Relaxed surfaces of MgPdSe (F-43m)

Miller indices refer to the conventional cell with roughly a = 6.0 Å. A slab's termination, or an adsorbate's site, needn't be the most stable one. Unless it was free, the lattice is the bulk crystal's, which may come from another functional.

A (100) slab (10 Mg, 10 Pd and 10 Se atoms), relaxed in r2SCAN:
30
Lattice="6.1141 0 0 0 6.1141 0 0 0 29.6052" pbc="T T F"
Se 5.967 0.149 8.411
Se 3.204 2.908 8.411
Mg 3.379 0.322 8.762
Mg 5.793 2.735 8.762
Pd 1.529 4.586 9.153
Pd 1.529 1.529 10.189
Pd 4.586 4.586 10.186
Mg 3.054 3.061 11.704
Mg 0.003 6.11 11.704
Se 3.082 0.023 11.766
Se 6.089 3.034 11.766
Pd 4.586 1.529 13.304
Pd 1.529 4.586 13.261
Se 0.014 0 14.803
Mg 3.042 0 14.803
Mg 0.015 3.057 14.803
Se 3.043 3.057 14.803
Pd 1.529 1.529 16.344
Pd 4.586 4.586 16.301
Se 6.089 3.08 17.839
Se 3.082 6.091 17.839
Mg 0.003 0.004 17.902
Mg 3.054 3.053 17.902
Pd 4.586 1.529 19.419
Pd 1.529 4.586 19.416
Pd 1.529 1.529 20.453
Mg 5.793 3.379 20.844
Mg 3.379 5.792 20.844
Se 3.204 3.206 21.194
Se 5.967 5.965 21.194

A (100) slab (10 Mg, 10 Pd and 10 Se atoms), relaxed in r2SCAN with the first 12 atoms held:
30
Lattice="4.3233 0 0 0 8.6466 0 0 0 28.0767" pbc="T T F"
Se 0 0 11.746
Mg 2.162 2.162 11.746
Se 0 4.323 11.746
Mg 2.162 6.485 11.746
Pd 0 2.162 13.274
Pd 0 6.485 13.274
Mg 0 0 14.803
Se 2.162 2.162 14.803
Mg 0 4.323 14.803
Se 2.162 6.485 14.803
Pd 2.162 0 16.331
Pd 2.162 4.323 16.331
Pd 4.321 2.162 7.448
Pd 4.321 6.485 7.448
Se 2.159 2.163 8.56
Se 2.159 6.484 8.56
Mg 0.001 0 8.831
Mg 4.323 4.323 8.832
Pd 2.162 0 10.277
Pd 2.161 4.323 10.279
Se 4.29 0 17.769
Se 0.049 4.323 17.814
Mg 1.729 2.084 17.991
Mg 1.729 6.563 17.991
Pd 3.7 2.794 19.655
Pd 3.7 5.853 19.655
Mg 4.035 0 20.406
Mg 1.605 4.323 20.433
Se 1.819 1.781 20.955
Se 1.819 6.866 20.955

A (311) slab (16 Mg, 16 Pd and 16 Se atoms), relaxed in r2SCAN with the first 18 atoms held:
48
Lattice="7.4882 0 0 2.4961 8.2785 0 0 0 29.0677" pbc="T T F"
Se 1.248 1.881 12.23
Se 2.496 6.021 12.23
Pd 6.24 2.634 12.69
Pd 7.488 6.773 12.69
Mg 3.744 3.387 13.151
Mg 4.992 7.526 13.151
Se 4.992 0.753 14.073
Se 6.24 4.892 14.073
Pd 2.496 1.505 14.534
Pd 3.744 5.644 14.534
Mg 7.488 2.258 14.995
Mg 8.736 6.397 14.995
Se 2.496 3.763 15.916
Se 3.744 7.902 15.916
Pd 6.24 0.376 16.377
Pd 7.488 4.516 16.377
Mg 3.744 1.129 16.838
Mg 4.992 5.268 16.838
Se 2.161 7.051 7.35
Pd 1.112 0.766 7.754
Se 2.2 3.046 7.841
Mg 8.245 5.407 8.831
Mg 3.425 0.962 8.863
Pd 6.14 0.32 9.017
Mg 3.842 6.12 9.069
Mg 7.753 2.448 9.529
Pd 5.905 4.511 9.973
Se 5.109 2.227 10.311
Pd 2.657 4.132 10.251
Se 6.163 6.937 10.327
Pd 1.489 0.056 10.499
Mg 6.511 0.241 11.611
Mg 7.884 4.426 11.762
Se 7.315 6.829 17.504
Se 6.194 2.629 17.593
Pd 3.818 3.383 18.286
Pd 5.019 7.523 18.427
Mg 8.596 3.855 18.655
Mg 7.519 0.286 18.85
Se 3.034 5.832 19.059
Se 2.436 1.557 19.58
Mg 7.003 6.984 20.19
Mg 5.267 2.618 20.348
Pd 4.991 5.239 20.315
Pd 8.846 5.235 20.827
Pd 7.957 2.643 20.863
Se 6.296 0.408 21.084
Se 6.745 4.549 21.859

A (210) slab (20 Mg, 20 Pd and 20 Se atoms), relaxed in r2SCAN with the first 20 atoms held:
60
Lattice="7.4882 0 0 -2.4961 11.1628 0 0 0 27.9915" pbc="T T F"
Pd 3.744 3.349 11.945
Pd -1.248 8.93 11.945
Mg 0 0 12.629
Se 1.248 2.791 12.629
Mg 2.496 5.581 12.629
Se 3.744 8.372 12.629
Pd 0 5.023 13.312
Pd 2.496 10.605 13.312
Mg 3.744 1.674 13.996
Se 4.992 4.465 13.996
Mg -1.248 7.256 13.996
Se 0 10.046 13.996
Pd 1.248 1.116 14.679
Pd 3.744 6.698 14.679
Se 6.24 0.558 15.363
Mg 0 3.349 15.363
Se 1.248 6.14 15.363
Mg 2.496 8.93 15.363
Pd 4.992 2.791 16.046
Pd 0 8.372 16.046
Se 4.594 1.469 7.506
Se 3.897 8.152 7.598
Se 0.505 3.484 7.769
Mg 5.43 3.813 8.05
Pd 2.712 10.258 7.989
Pd -1.913 9.688 8.54
Pd 2.717 4.219 8.642
Mg 6.716 0.828 9.061
Mg 2.314 6.824 9.199
Pd 0.115 5.298 9.402
Mg 5.781 7.302 9.545
Mg 3.337 1.712 9.664
Pd 0.831 2.649 10.092
Se 4.382 5.121 10.134
Pd 3.628 8.84 10.22
Se -0.849 11.023 10.258
Mg 1.305 9.619 11.065
Se 0.363 6.848 11.336
Se 5.267 1.184 11.435
Mg 6.333 3.719 11.454
Se 4.873 7.971 16.645
Mg -1.411 10.473 16.57
Se 2.37 2.645 16.706
Mg 2.315 5.252 17.516
Pd 6.713 0.639 17.799
Se 1.166 9.708 17.928
Se 5.934 4.464 18.119
Mg -0.548 6.951 18.136
Mg 4.174 1.164 18.195
Pd 4.28 6.537 18.726
Mg 3.845 9.355 18.799
Pd 1.77 7.645 19.124
Pd -0.833 10.592 19.098
Mg 1.326 2.201 19.235
Pd 0.534 4.921 19.453
Pd 6.253 2.55 19.665
Mg 4.248 4.163 20.19
Se 7.132 0.231 20.266
Se 3.506 1.821 20.56
Se 2.479 5.894 20.603

A (331) slab (20 Mg, 20 Pd and 20 Se atoms), relaxed in r2SCAN with the first 26 atoms held:
60
Lattice="8.6466 0 0 2.1617 9.4224 0 0 0 28.3467" pbc="T T F"
Mg 4.323 3.967 11.368
Mg 8.647 3.967 11.368
Pd 2.162 2.48 11.719
Pd 6.485 2.48 11.719
Se 4.323 0.992 12.069
Se 8.647 0.992 12.069
Mg 2.162 7.439 12.771
Mg 6.485 7.439 12.771
Pd 4.323 5.951 13.121
Pd 8.647 5.951 13.121
Se 2.162 4.463 13.472
Se 6.485 4.463 13.472
Mg 2.162 1.488 14.173
Mg 6.485 1.488 14.173
Pd 0 0 14.524
Pd 4.323 0 14.524
Se 4.323 7.935 14.875
Se 8.647 7.935 14.875
Mg 4.323 4.959 15.576
Mg 8.647 4.959 15.576
Pd 2.162 3.471 15.927
Pd 6.485 3.471 15.927
Se 4.323 1.984 16.277
Se 8.647 1.984 16.277
Mg 2.162 8.431 16.979
Mg 6.485 8.431 16.979
Se 4.986 8.689 7.241
Pd 7.449 8.743 7.536
Se 9.872 8.546 7.693
Pd 1.28 1.055 8.219
Mg 3.875 1.39 8.318
Se 4.935 3.734 8.459
Se 8.907 3.388 8.692
Mg 6.886 1.646 8.96
Pd 2.571 3.604 9.111
Mg 1.629 6.324 9.118
Mg 5.866 7.064 9.051
Pd 6.705 4.681 9.759
Pd 10.245 9.055 10.089
Pd 7.288 9.217 10.131
Mg 2.123 0.11 10.425
Se 8.099 6.577 10.68
Se 3.792 6.936 10.751
Pd 8.604 6.991 17.324
Pd 4.332 7.079 17.252
Se 2.181 5.532 17.611
Se 6.507 5.465 17.624
Mg 7.039 1.949 18.426
Mg 1.699 1.865 18.491
Pd 4.303 2.63 18.596
Se 8.788 8.856 19.172
Mg 8.659 5.326 19.371
Pd 2.611 9.106 19.404
Se 4.918 8.401 19.538
Mg 4.377 5.745 19.59
Pd 2.311 4.208 19.731
Pd 6.375 4.136 19.773
Mg 4.572 0.693 20.187
Se 8.687 2.849 20.31
Se 4.33 3.193 21.032

A (210) slab (20 Mg, 20 Pd and 20 Se atoms), relaxed in r2SCAN with the first 20 atoms held:
60
Lattice="6.1141 0 0 0 13.6715 0 0 0 27.9915" pbc="T T F"
Pd 4.586 3.418 11.945
Pd 1.529 10.254 11.945
Se 0 1.367 12.629
Mg 3.057 1.367 12.629
Mg 0 8.203 12.629
Se 3.057 8.203 12.629
Pd 1.529 6.152 13.312
Pd 4.586 12.988 13.312
Mg 0 4.101 13.996
Se 3.057 4.101 13.996
Se 0 10.937 13.996
Mg 3.057 10.937 13.996
Pd 1.529 2.051 14.679
Pd 4.586 8.886 14.679
Mg 0 0 15.363
Se 3.057 0 15.363
Se 0 6.836 15.363
Mg 3.057 6.836 15.363
Pd 4.586 4.785 16.046
Pd 1.529 11.621 16.046
Se 5.848 4.985 7.318
Se 5.629 0.494 7.778
Mg 3.337 4.826 7.764
Se 2.938 7.438 8.147
Pd 3.97 2.218 8.401
Mg 5.474 7.228 8.596
Mg 1.863 0.764 9.087
Pd 4.003 12.944 9.233
Se 5.816 10.426 9.289
Mg 6.038 3.626 9.512
Pd 1.525 5.819 9.513
Mg 2.952 10.541 9.462
Pd 1.29 8.557 9.76
Se 2.606 3.39 10.019
Pd 5.707 1.147 10.234
Pd 4.509 8.799 10.65
Mg 5.999 12.258 11.183
Mg 3.32 5.908 11.334
Se 2.722 12.598 11.321
Se 5.907 5.635 11.425
Se 2.85 9.403 16.567
Se 5.779 2.44 16.671
Mg 0.263 9.131 16.658
Mg 2.942 2.781 16.808
Pd 1.452 6.239 17.341
Pd 2.65 0.221 17.757
Se 5.663 11.649 17.972
Pd 4.347 6.482 18.231
Mg 6.009 4.497 18.53
Pd 4.582 9.22 18.479
Mg 2.981 11.413 18.48
Se 2.759 4.613 18.702
Pd 0.946 2.094 18.758
Mg 4.92 0.604 18.904
Mg 2.417 7.811 19.396
Pd 0.913 12.821 19.59
Se 5.995 7.601 19.844
Se 2.572 0.873 20.214
Mg 0.28 10.213 20.228
Se 2.791 10.054 20.673
